Relaxed structures from a DFT study of an O vacancy near the interface of amorphous Al2O3 on amorphous In3GaZn2O8

They can include metastable forms and reference structures, such as a clean host or a free molecule. Learned potentials proposed many of the starting structures, and made any amorphous part.

A reaction's end (Al52Ga10H2In30O157Zn20, charge +2), relaxed in r2SCAN:
271
Lattice="11 0 0 0 11 0 0 0 26.1985" pbc="T T T"
O 0.37 10.205 0.144
In 8.282 3.564 0.219
O 7.583 9.551 0.298
In 2.524 3.654 0.606
O 5.597 7.168 0.641
Zn 3.478 0.377 0.678
Ga 5.782 5.257 1.045
In 3.47 7.252 0.963
Zn 7.786 0.571 1.088
O 6 3.172 1.106
O 9.37 5.025 1.132
In 9.417 9.125 1.118
O 1.411 7.953 1.171
In 0.019 6.296 1.319
O 3.876 5.171 1.444
O 9.012 2.124 1.617
Zn 10.927 2.338 1.562
H 5.79 10.466 1.596
H 3.181 10.056 1.672
O 3.386 1.974 1.857
Zn 1.381 9.864 1.905
O 6.139 0.119 2.216
O 1.269 3.435 2.438
O 9.414 7.467 2.398
O 0.862 0.715 2.581
O 8.897 10.541 2.6
In 5.348 2.074 2.721
O 6.517 5.61 2.778
Zn 8.469 5.607 2.754
O 3.733 7.52 2.993
Ga 2.277 1.724 3.379
Zn 4.141 5.025 3.402
Zn 8.825 2.627 3.519
O 0.553 6.4 3.486
Ga 10.384 0.016 3.616
O 0.268 9.361 3.624
In 4.154 9.395 3.801
O 7.124 1.812 3.899
O 9.435 4.378 4.027
Ga 10.198 7.651 4.116
O 6.124 8.907 4.107
O 3.613 0.392 4.166
O 4.763 3.411 4.166
Zn 2.264 7.059 4.233
In 0.652 4.349 4.261
In 7.31 10.611 4.285
O 10.018 1.471 4.609
In 6.481 6.857 4.599
O 2.72 5.246 4.738
O 1.814 2.532 4.972
O 8.557 7.104 4.996
O 2.862 8.618 5.301
Zn 1.115 9.434 5.436
In 6.302 2.818 5.613
O 8.924 10.113 5.598
O 6.89 4.942 5.676
O 10.865 7.981 5.869
O 6.316 0.433 5.994
Zn 4.279 0.518 6.039
In 9.007 4.838 6.109
O 0.195 4.839 6.232
O 5.133 6.888 6.203
In 3.069 3.927 6.277
In 9.255 0.99 6.551
Zn 1.209 1.571 6.596
O 4.487 2.384 6.601
O 8.107 2.859 6.731
In 8.928 8.32 6.899
O 1.02 10.643 6.885
Zn 0.416 6.51 7.11
In 3.889 8.183 7.175
Zn 5.867 5.439 7.291
O 10.611 2.175 7.444
O 9.39 6.306 7.648
O 4.276 10.255 7.564
O 2.13 2.813 7.806
O 1.788 7.72 7.89
O 7.157 8.668 7.934
In 6.438 10.709 8.007
O 4.153 4.737 8.052
Ga 0.924 9.43 8.255
O 8.386 0.498 8.411
In 4.012 2.509 8.712
O 10.174 9.027 8.748
O 5.954 1.67 8.906
In 7.772 2.737 8.86
O 6.814 4.789 8.895
In 0.366 2.991 9.171
O 4.397 7.986 9.24
Zn 8.625 5.547 9.281
O 9.414 3.801 9.742
Zn 2.249 7.484 9.858
In 6.575 8.118 9.898
O 1.825 9.598 9.853
In 3.973 10.062 9.874
O 3.289 1.018 9.987
In 4.796 5.204 10.048
O 6.106 10.161 10.146
In 9.216 0.07 10.269
O 10.888 1.23 10.282
O 1.827 3.742 10.419
O 8.492 7.16 10.399
Ga 10.142 8.009 10.35
O 0.508 6.862 10.631
Zn 1.536 0.401 10.677
O 4.615 3.239 10.701
Zn 5.927 1.617 10.926
O 7.927 1.663 10.9
O 3.195 6.304 11.069
O 6.006 6.475 11.152
O 9.838 9.479 11.511
Ga 2.997 2.771 11.595
In 9.158 2.966 11.928
In 1.413 5.305 11.879
O 3.734 9.521 12.002
Zn 7.848 6.4 12.165
O 2.093 1.308 12.311
In 4.492 7.461 12.315
O 10.818 3.987 12.436
O 7.906 4.546 12.612
O 5.286 1.225 12.686
O 6.246 8.566 12.677
Zn 5.497 10.337 12.823
O 2.906 4.097 12.865
O 9.996 1.368 13.267
Ga 9.914 8.959 13.308
O 8.694 7.563 13.501
Ga 0.815 1.442 13.591
In 2.45 9.464 13.643
O 0.618 8.374 13.718
O 0.895 5.658 14.032
O 3.391 7.532 14.011
Ga 5.88 2.053 14.196
Al 10.93 4.224 14.164
O 5.664 3.895 14.266
Al 7.503 4.226 14.304
O 7.7 2.413 14.426
Zn 3.836 4.496 14.395
In 7.123 8.509 14.587
O 1.303 10.954 14.56
O 0.892 2.873 14.741
O 6.338 10.46 14.67
O 9.396 9.927 14.819
Al 0.739 7.095 14.95
O 9.411 4.504 15.027
In 9.134 1.083 15.212
O 7.256 5.719 15.363
O 3.055 9.404 15.718
O 5.234 1.586 15.923
O 4.033 5.783 15.917
O 10.195 7.262 15.855
Al 3.628 7.653 15.859
Al 8.952 5.984 15.955
O 5.606 7.7 15.95
O 1.906 6.906 16.228
Al 6.13 0.077 16.284
O 2.982 3.54 16.284
Al 9.753 8.966 16.309
Al 1.802 10.539 16.256
Al 5.751 5.872 16.407
Al 1.198 2.657 16.502
O 8.068 8.475 16.627
O 10.36 2.08 16.712
Al 2.357 5.211 16.695
O 7.81 0.416 16.792
O 2.022 1.155 16.881
Al 4.524 2.887 16.946
O 0.27 9.734 16.936
O 0.618 4.334 17.053
O 5.716 4.2 17.243
Al 9.755 3.606 17.419
O 5.488 9.874 17.402
O 8.87 5.189 17.538
Al 6.524 8.301 17.491
O 8.02 2.91 17.844
O 3.842 7.78 17.863
O 6.606 6.433 17.983
Al 7.251 4.485 18.129
O 2.571 10.278 18.225
Al 7.899 1.252 18.343
Al 4.072 9.435 18.34
O 4.175 2.039 18.437
O 2.525 5.331 18.451
Al 2.51 1.153 18.702
Al 0.815 9.644 18.669
O 1.407 2.607 18.818
Al 2.687 6.995 18.934
Al 1.085 4.407 19.084
O 6.455 0.64 19.191
O 10.166 3.534 19.229
O 1.306 8.029 19.177
O 6.82 8.593 19.248
O 10.134 9.124 19.289
O 9.303 0.92 19.38
Al 10.862 1.892 19.541
O 0.017 5.782 19.501
O 0.768 0.246 19.552
Al 7.206 6.866 19.69
Al 5.029 1.576 19.94
O 7.493 4.769 19.897
Al 10.649 7.477 19.935
Al 9.416 5.082 20.022
O 8.905 6.854 20.087
O 4.525 9.41 20.141
Al 6.37 10.045 20.285
Al 9.455 10.389 20.266
O 3.323 0.91 20.409
O 3.42 6.834 20.53
O 5.854 2.893 20.932
O 1.822 4.364 20.904
O 5.913 6.443 20.857
O 7.955 10.239 21.096
O 0.421 1.953 21.288
Al 6.098 4.702 21.293
Al 4.811 7.819 21.257
Al 0.944 0.237 21.424
O 5.535 0.405 21.412
Al 3.772 10.508 21.494
Al 2.948 5.541 21.617
O 2.054 9.866 21.561
O 0.148 7.462 21.654
O 10.403 10.455 21.732
O 9.777 4.723 21.753
O 6.156 8.791 21.981
Al 1.381 3.137 22.09
Al 6.396 1.761 22.236
O 4.36 4.628 22.204
Al 1.709 8.192 22.381
Al 0.181 5.797 22.558
O 3.637 8.331 22.569
Al 7.566 9.515 22.649
O 8.097 2.189 22.68
O 7.147 4.838 22.82
O 1.947 6.371 22.803
Al 8.694 3.912 22.888
O 2.791 2.436 22.963
O 3.945 10.906 23.333
O 0.983 0.466 23.447
O 0.737 4.112 23.358
Al 10.479 10.043 23.417
Al 4.133 3.455 23.513
O 9.023 8.904 23.476
O 7.019 10.98 23.631
O 5.564 2.399 23.688
Al 2.634 0.915 23.859
O 0.757 8.852 23.869
O 10.236 6.014 24.055
O 5.013 6.442 24.119
Al 8.296 1.196 24.175
Al 6.579 5.797 24.231
Al 4.165 7.92 24.178
Al 5.377 10.765 24.389
O 9.773 0.335 24.544
O 9.282 3.632 24.538
Al 9.34 7.429 24.459
O 7.621 7.14 24.848
Al 10.966 4.223 24.923
O 5.392 9.073 24.853
Al 0.441 0.795 25.283
O 4.006 3.437 25.298
O 2.841 8.105 25.34
O 2.256 0.901 25.546
O 7.433 1.772 25.604
Al 5.617 2.491 25.605
O 6.636 4.702 25.614
Al 1.053 8.563 25.617
O 5.054 0.757 25.806
O 0.285 2.517 25.833
O 10.303 7.838 25.903
Al 6.594 8.241 25.862
O 1.053 5.055 26.135

A reaction's end (Al52Ga10H2In30O157Zn20, charge +2), relaxed in r2SCAN:
271
Lattice="11 0 0 0 11 0 0 0 26.1985" pbc="T T T"
O 0.321 10.066 0.195
O 7.635 9.551 0.291
In 8.294 3.508 0.511
Zn 6.846 0.227 0.737
In 2.596 3.897 0.678
In 3.596 7.306 0.74
Zn 3.444 0.597 0.757
O 5.7 7.27 0.806
O 1.462 7.62 0.808
Ga 5.894 5.354 1.131
In 9.467 9.206 1.123
O 6.091 3.27 1.21
O 9.064 5.199 1.333
In 0.014 6.07 1.339
O 3.981 5.318 1.463
Zn 0.133 2.462 1.595
H 3.049 10.255 1.578
O 9.275 2.222 1.778
O 3.372 2.191 1.9
Zn 1.681 9.298 2.046
O 1.056 4.089 2.182
O 9.706 7.555 2.336
O 5.844 10.958 2.443
O 0.963 0.95 2.552
O 3.344 8.156 2.643
In 5.546 1.989 2.726
O 9.013 10.471 2.745
O 6.447 5.609 2.954
Zn 8.56 5.687 3.151
Ga 10.58 0.091 3.471
Ga 2.451 1.649 3.466
Zn 4.55 4.925 3.486
O 0.755 6.557 3.547
O 0.509 9.445 3.619
In 4.433 9.614 3.634
Zn 9.069 2.566 3.663
O 7.329 1.81 3.961
Ga 10.384 7.77 4.075
O 4.839 3.192 4.158
In 0.875 4.555 4.243
Zn 2.572 7.126 4.178
O 6.22 8.831 4.24
O 3.448 0.338 4.322
O 9.676 4.331 4.281
In 7.408 10.6 4.26
O 3.082 5.332 4.621
O 10.239 1.321 4.77
O 1.859 2.709 4.84
In 6.586 6.857 4.821
O 8.689 7.079 4.793
O 3.083 8.681 5.272
Zn 1.339 9.505 5.463
In 6.291 2.705 5.636
O 7.048 4.861 5.776
O 8.774 10.073 5.81
O 6.195 0.386 5.935
O 10.928 8.091 5.87
Zn 4.207 0.55 6.127
In 9.185 4.387 6.338
O 0.965 4.933 6.329
O 5.188 6.788 6.341
Zn 1.061 1.747 6.37
In 2.955 4.083 6.393
O 4.413 2.458 6.61
In 9.393 0.876 6.676
O 7.994 2.618 6.828
In 8.995 8.233 6.877
O 0.832 10.766 6.867
Zn 0.55 6.607 7.042
O 10.474 2.665 7.196
In 3.963 8.197 7.167
Zn 5.909 5.29 7.334
O 9.541 6.11 7.55
O 4.286 10.267 7.644
O 2.075 2.618 7.814
O 1.864 7.841 7.87
O 7.192 8.575 7.895
In 6.508 10.659 7.933
O 4.137 4.698 8.131
Ga 0.916 9.508 8.235
O 8.435 0.464 8.501
In 3.994 2.469 8.697
O 10.213 8.909 8.699
O 5.928 1.588 8.912
In 7.72 2.676 8.936
O 6.851 4.728 8.959
In 0.368 2.982 9.099
Zn 8.676 5.505 9.241
O 4.415 7.963 9.265
O 9.414 3.742 9.784
Zn 2.263 7.5 9.837
In 6.582 8.069 9.845
O 1.842 9.619 9.832
In 4.011 10.06 9.861
O 10.919 1.096 9.965
O 3.353 1.033 10.095
In 4.783 5.191 10.085
O 6.161 10.113 10.118
Ga 10.162 7.982 10.326
In 9.186 0.095 10.402
O 1.781 3.709 10.423
O 8.519 7.106 10.367
Zn 1.542 0.394 10.635
O 0.537 6.856 10.65
O 4.616 3.228 10.707
Zn 5.851 1.563 10.918
O 7.881 1.669 10.976
O 3.18 6.292 11.081
O 6.011 6.468 11.164
O 9.84 9.445 11.511
Ga 2.982 2.716 11.555
In 1.398 5.27 11.882
In 9.105 3.026 11.954
O 3.726 9.519 11.998
Zn 7.829 6.411 12.148
O 2.013 1.286 12.284
In 4.476 7.465 12.296
O 10.764 4.022 12.511
O 5.248 1.205 12.704
O 7.899 4.583 12.695
O 6.227 8.559 12.694
O 2.867 4.031 12.85
Zn 5.469 10.322 12.829
O 9.956 1.326 13.195
Ga 9.902 8.922 13.306
O 8.678 7.539 13.51
Ga 0.77 1.42 13.576
In 2.424 9.453 13.62
O 0.599 8.342 13.721
O 3.363 7.539 13.995
O 0.928 5.617 14.108
Ga 5.857 2.025 14.203
Al 10.92 4.215 14.243
O 5.624 3.868 14.291
Al 7.434 4.211 14.346
O 7.683 2.406 14.432
Zn 3.782 4.447 14.379
O 1.254 10.922 14.54
In 7.108 8.509 14.578
O 6.31 10.455 14.683
O 0.841 2.814 14.758
O 9.364 9.905 14.81
Al 0.72 7.085 14.967
In 9.124 1.058 15.179
O 9.43 4.453 15.213
O 7.234 5.694 15.4
O 3.035 9.402 15.722
Al 3.591 7.644 15.833
O 5.217 1.579 15.939
O 3.986 5.773 15.875
O 10.176 7.26 15.869
O 5.565 7.693 15.93
Al 8.909 6.016 16.019
Al 1.764 10.523 16.229
Al 6.108 0.075 16.293
O 2.949 3.523 16.254
O 1.882 6.926 16.251
Al 9.723 8.962 16.312
Al 5.69 5.861 16.394
Al 1.179 2.622 16.527
O 8.039 8.426 16.615
O 10.327 2.032 16.72
Al 2.309 5.199 16.651
O 7.805 0.386 16.771
O 2.03 1.122 16.861
Al 4.482 2.885 16.94
O 0.242 9.733 16.925
O 0.588 4.329 16.988
O 5.659 4.205 17.236
Al 9.726 3.646 17.274
O 5.46 9.875 17.423
Al 6.475 8.273 17.461
O 8.84 5.235 17.615
O 7.985 2.945 17.731
O 3.816 7.752 17.863
O 6.54 6.433 17.965
Al 7.195 4.491 18.111
Al 7.903 1.302 18.268
Al 4.021 9.405 18.312
O 2.545 10.269 18.262
O 4.128 2.078 18.448
O 2.484 5.3 18.406
Al 2.48 1.147 18.696
O 1.359 2.591 18.739
Al 0.769 9.651 18.665
Al 2.622 6.96 18.9
O 6.42 0.749 19.094
O 10.126 3.518 19.122
Al 1.049 4.385 19.053
O 1.261 8.028 19.155
O 6.765 8.6 19.21
O 10.073 9.128 19.254
O 9.208 0.89 19.395
O 0.714 0.25 19.52
Al 10.79 1.876 19.476
O 0.005 5.776 19.462
Al 7.157 6.861 19.66
O 7.401 4.776 19.875
Al 9.367 5.063 19.887
Al 10.592 7.468 19.878
Al 4.989 1.661 19.965
O 8.861 6.843 19.988
Al 6.316 10.182 20.041
O 4.54 9.4 20.15
Al 9.31 10.327 20.259
O 3.293 0.949 20.401
O 3.369 6.771 20.492
O 1.822 4.317 20.868
O 5.889 6.497 20.868
O 5.801 2.921 21.012
O 7.773 10.05 21.057
O 0.353 1.95 21.222
Al 4.713 7.806 21.221
O 5.538 0.415 21.324
Al 6.084 4.731 21.329
Al 0.824 0.231 21.412
Al 3.728 10.541 21.439
O 1.995 9.9 21.528
O 9.727 4.698 21.597
Al 2.856 5.542 21.644
O 0.031 7.506 21.604
O 10.262 10.468 21.708
Al 1.294 3.126 22.045
Al 6.464 1.743 22.295
O 4.304 4.706 22.314
Al 1.593 8.192 22.351
Al 10.988 5.808 22.468
O 3.47 8.259 22.483
O 5.873 8.639 22.498
O 8.085 2.427 22.722
Al 7.354 9.579 22.708
O 1.75 6.338 22.767
O 7.054 4.968 22.88
O 2.69 2.444 22.99
Al 8.74 4.252 23.017
O 0.539 4.072 23.282
O 3.949 10.909 23.281
O 0.904 0.456 23.375
Al 10.303 10.054 23.397
O 6.974 0.19 23.512
Al 4.065 3.423 23.523
O 8.842 8.956 23.472
O 5.471 2.327 23.713
O 9.669 5.928 23.715
Al 2.555 0.85 23.768
O 0.622 8.854 23.815
Al 4.492 8.286 23.893
Al 8.516 1.617 24.266
Al 6.388 5.863 24.293
Al 5.384 0.085 24.377
O 4.864 6.675 24.42
Al 9.126 7.427 24.393
O 9.757 0.373 24.565
O 9.299 3.427 24.655
Al 0.067 3.809 24.927
O 7.456 7.175 24.879
O 5.441 9.378 24.987
O 2.952 8.584 25.191
Al 0.471 0.594 25.334
O 3.976 3.499 25.309
O 2.31 0.51 25.437
H 3.02 9.537 25.389
Al 0.826 8.489 25.549
Al 5.683 2.752 25.635
O 6.513 4.649 25.584
O 7.424 1.848 25.665
O 0.472 2.312 25.819
O 10.158 7.773 25.773
O 5.126 0.938 25.928
O 0.941 4.975 25.916
Al 6.558 8.321 25.904

A reaction's end (Al52Ga10H2In30O157Zn20, charge +2), relaxed in r2SCAN:
271
Lattice="11 0 0 0 11 0 0 0 26.1985" pbc="T T T"
O 0.275 10.024 0.107
O 7.605 9.479 0.251
In 8.293 3.477 0.445
Zn 3.44 1.001 0.527
In 2.542 4.002 0.646
Zn 6.803 0.155 0.69
O 5.689 7.215 0.744
H 3.322 9.959 0.658
In 3.568 7.305 0.873
O 1.393 7.452 0.91
In 10.785 6.048 1.047
Ga 5.901 5.319 1.088
In 9.491 9.213 1.053
O 6.066 3.225 1.16
H 3.844 10.104 1.189
O 8.856 5.261 1.298
O 3.982 5.296 1.478
Zn 0.142 2.526 1.586
O 9.283 2.319 1.815
O 3.329 2.266 1.912
O 0.962 4.254 2.143
O 9.918 7.622 2.339
O 5.767 10.933 2.408
O 0.95 1.004 2.531
Zn 1.319 8.369 2.575
In 5.591 1.969 2.702
O 8.998 10.481 2.698
O 3.316 8.186 2.765
O 6.399 5.567 2.946
Zn 8.508 5.591 3.177
Ga 10.578 0.114 3.415
Ga 2.422 1.682 3.473
Zn 4.556 4.847 3.456
Zn 9.077 2.557 3.704
O 0.399 9.491 3.825
In 4.401 9.646 3.772
O 0.867 6.783 3.876
O 7.334 1.776 3.969
O 4.814 3.111 4.142
In 0.871 4.672 4.219
Ga 10.264 7.786 4.219
O 6.206 8.817 4.231
O 3.369 0.358 4.348
O 9.681 4.333 4.306
In 7.405 10.583 4.256
Zn 2.748 7.112 4.536
O 3.128 5.285 4.63
O 8.626 6.986 4.687
O 10.229 1.288 4.783
O 1.805 2.776 4.81
In 6.532 6.833 4.808
O 3.063 8.778 5.42
In 6.249 2.666 5.642
Zn 1.252 9.519 5.593
O 6.983 4.859 5.773
O 6.102 0.356 5.905
O 8.671 10.062 5.874
O 10.773 8.137 6.033
Zn 4.127 0.576 6.166
Zn 0.992 1.81 6.332
O 0.966 4.996 6.329
O 5.133 6.832 6.35
In 2.911 4.09 6.419
In 9.129 4.402 6.353
O 4.371 2.478 6.621
In 9.39 0.865 6.695
O 7.957 2.608 6.817
O 0.735 10.814 6.957
Zn 0.491 6.633 7.092
In 8.923 8.303 7.075
O 10.427 2.71 7.198
Zn 5.858 5.303 7.337
In 3.976 8.241 7.294
O 9.463 6.129 7.574
O 4.245 10.321 7.711
O 2.033 2.619 7.801
O 1.825 7.883 7.921
In 6.457 10.699 7.946
O 7.108 8.613 8.033
O 4.098 4.727 8.146
Ga 0.869 9.547 8.318
O 8.402 0.466 8.5
In 3.957 2.494 8.712
O 10.161 8.971 8.816
O 5.903 1.622 8.883
In 7.706 2.69 8.938
O 6.816 4.731 8.952
In 0.34 2.999 9.108
Zn 8.62 5.521 9.279
O 4.405 8.029 9.367
O 9.389 3.759 9.788
Zn 2.232 7.521 9.886
O 1.802 9.638 9.906
In 3.966 10.11 9.93
O 10.881 1.106 9.952
In 6.562 8.171 10.043
O 3.291 1.073 10.104
In 4.781 5.182 10.108
O 6.12 10.231 10.188
In 9.165 0.081 10.398
O 1.776 3.7 10.422
O 8.492 7.124 10.408
Ga 10.14 7.985 10.416
Zn 1.485 0.428 10.673
O 4.618 3.218 10.703
O 0.512 6.849 10.674
Zn 5.86 1.522 10.904
O 7.876 1.669 10.965
O 3.164 6.289 11.081
O 5.999 6.44 11.203
Ga 2.987 2.704 11.564
O 9.807 9.464 11.561
In 1.396 5.256 11.896
In 9.098 3.001 11.976
O 3.725 9.52 12.027
Zn 7.832 6.382 12.181
O 2.003 1.291 12.306
In 4.464 7.45 12.314
O 10.754 4.014 12.511
O 6.25 8.571 12.616
O 5.227 1.216 12.693
O 7.896 4.562 12.699
O 2.886 4.035 12.842
Zn 5.463 10.33 12.832
O 9.949 1.317 13.204
Ga 9.891 8.934 13.349
O 8.669 7.537 13.522
Ga 0.761 1.416 13.601
In 2.405 9.445 13.624
O 0.589 8.331 13.714
O 3.353 7.52 13.994
O 0.916 5.619 14.093
Ga 5.85 2.035 14.186
Al 10.912 4.217 14.246
O 5.627 3.873 14.287
O 7.68 2.397 14.418
Al 7.44 4.205 14.358
Zn 3.782 4.444 14.388
O 1.237 10.91 14.541
In 7.092 8.492 14.569
O 0.855 2.829 14.749
O 6.309 10.434 14.656
O 9.351 9.903 14.84
Al 0.717 7.081 14.969
In 9.114 1.053 15.196
O 9.417 4.452 15.209
O 7.232 5.693 15.396
O 3.05 9.403 15.685
Al 3.6 7.647 15.836
O 5.213 1.567 15.911
O 3.991 5.776 15.877
O 10.178 7.253 15.874
O 5.572 7.686 15.912
Al 8.899 6.023 16.028
O 2.961 3.53 16.245
O 1.888 6.929 16.24
Al 1.787 10.52 16.226
Al 6.099 0.059 16.271
Al 9.722 8.951 16.34
Al 5.694 5.862 16.398
Al 1.19 2.632 16.52
O 8.04 8.395 16.616
O 10.338 2.04 16.694
Al 2.324 5.207 16.651
O 7.785 0.381 16.763
O 2.046 1.132 16.823
Al 4.489 2.873 16.922
O 0.26 9.721 16.893
O 0.6 4.341 16.973
O 5.661 4.195 17.223
Al 9.711 3.628 17.269
O 5.461 9.851 17.379
Al 6.479 8.275 17.476
O 8.829 5.217 17.611
O 7.974 2.917 17.74
O 3.825 7.761 17.844
O 6.531 6.43 17.966
Al 7.189 4.47 18.11
O 2.552 10.263 18.19
Al 7.861 1.267 18.288
Al 4.042 9.415 18.312
O 4.144 2.046 18.419
O 2.498 5.311 18.405
Al 0.789 9.629 18.619
Al 2.494 1.138 18.658
O 1.374 2.589 18.696
Al 2.646 6.973 18.9
Al 1.042 4.393 19.015
O 6.411 0.668 19.131
O 10.147 3.518 19.095
O 1.272 8.023 19.137
O 6.767 8.587 19.233
O 10.076 9.109 19.18
O 9.257 0.903 19.314
Al 10.813 1.872 19.429
O 10.994 5.782 19.41
O 0.731 0.226 19.471
Al 7.149 6.851 19.675
Al 5.005 1.611 19.933
O 7.409 4.77 19.861
Al 9.367 5.064 19.855
Al 10.595 7.464 19.855
O 8.86 6.841 19.992
O 4.484 9.416 20.11
Al 6.319 10.073 20.23
Al 9.392 10.36 20.187
O 3.275 0.936 20.375
O 3.361 6.819 20.509
O 1.812 4.32 20.829
O 5.804 2.912 20.948
O 5.865 6.456 20.863
O 7.897 10.25 21.036
O 0.382 1.913 21.174
Al 4.755 7.827 21.239
Al 0.88 0.196 21.348
Al 6.075 4.704 21.293
O 5.508 0.439 21.357
Al 3.741 10.538 21.425
O 2.034 9.853 21.504
O 9.746 4.667 21.552
Al 2.873 5.528 21.602
O 0.07 7.466 21.573
O 10.352 10.387 21.643
Al 1.318 3.098 21.985
O 6.069 8.84 22
Al 6.437 1.773 22.255
O 4.29 4.662 22.263
Al 1.63 8.159 22.328
Al 0.018 5.771 22.429
O 3.555 8.26 22.549
Al 7.484 9.62 22.624
O 8.09 2.367 22.674
O 7.087 4.913 22.82
O 1.787 6.306 22.756
O 2.687 2.421 22.97
Al 8.755 4.185 22.952
O 0.537 4.016 23.222
O 0.895 0.41 23.34
O 3.925 10.918 23.259
O 8.911 8.935 23.435
Al 10.401 10.027 23.35
O 6.989 0.151 23.546
Al 4.045 3.423 23.508
Al 2.529 0.826 23.749
O 5.514 2.434 23.677
O 9.708 5.892 23.675
O 0.68 8.802 23.805
Al 8.438 1.492 24.203
Al 6.447 5.793 24.23
Al 4.135 8.055 24.164
O 4.906 6.53 24.31
Al 9.184 7.4 24.333
Al 5.36 10.888 24.306
O 9.743 0.334 24.501
O 9.265 3.411 24.611
Al 0.031 3.723 24.842
O 7.503 7.117 24.813
O 5.4 9.188 24.84
Al 0.417 0.561 25.323
O 3.933 3.417 25.32
O 2.842 8.294 25.335
O 2.242 0.546 25.422
O 6.523 4.594 25.545
Al 5.712 2.718 25.553
Al 0.982 8.464 25.564
O 7.439 1.795 25.662
O 10.212 7.686 25.75
O 5.156 0.864 25.805
O 0.381 2.276 25.821
O 0.884 4.914 25.81
Al 6.559 8.234 25.813
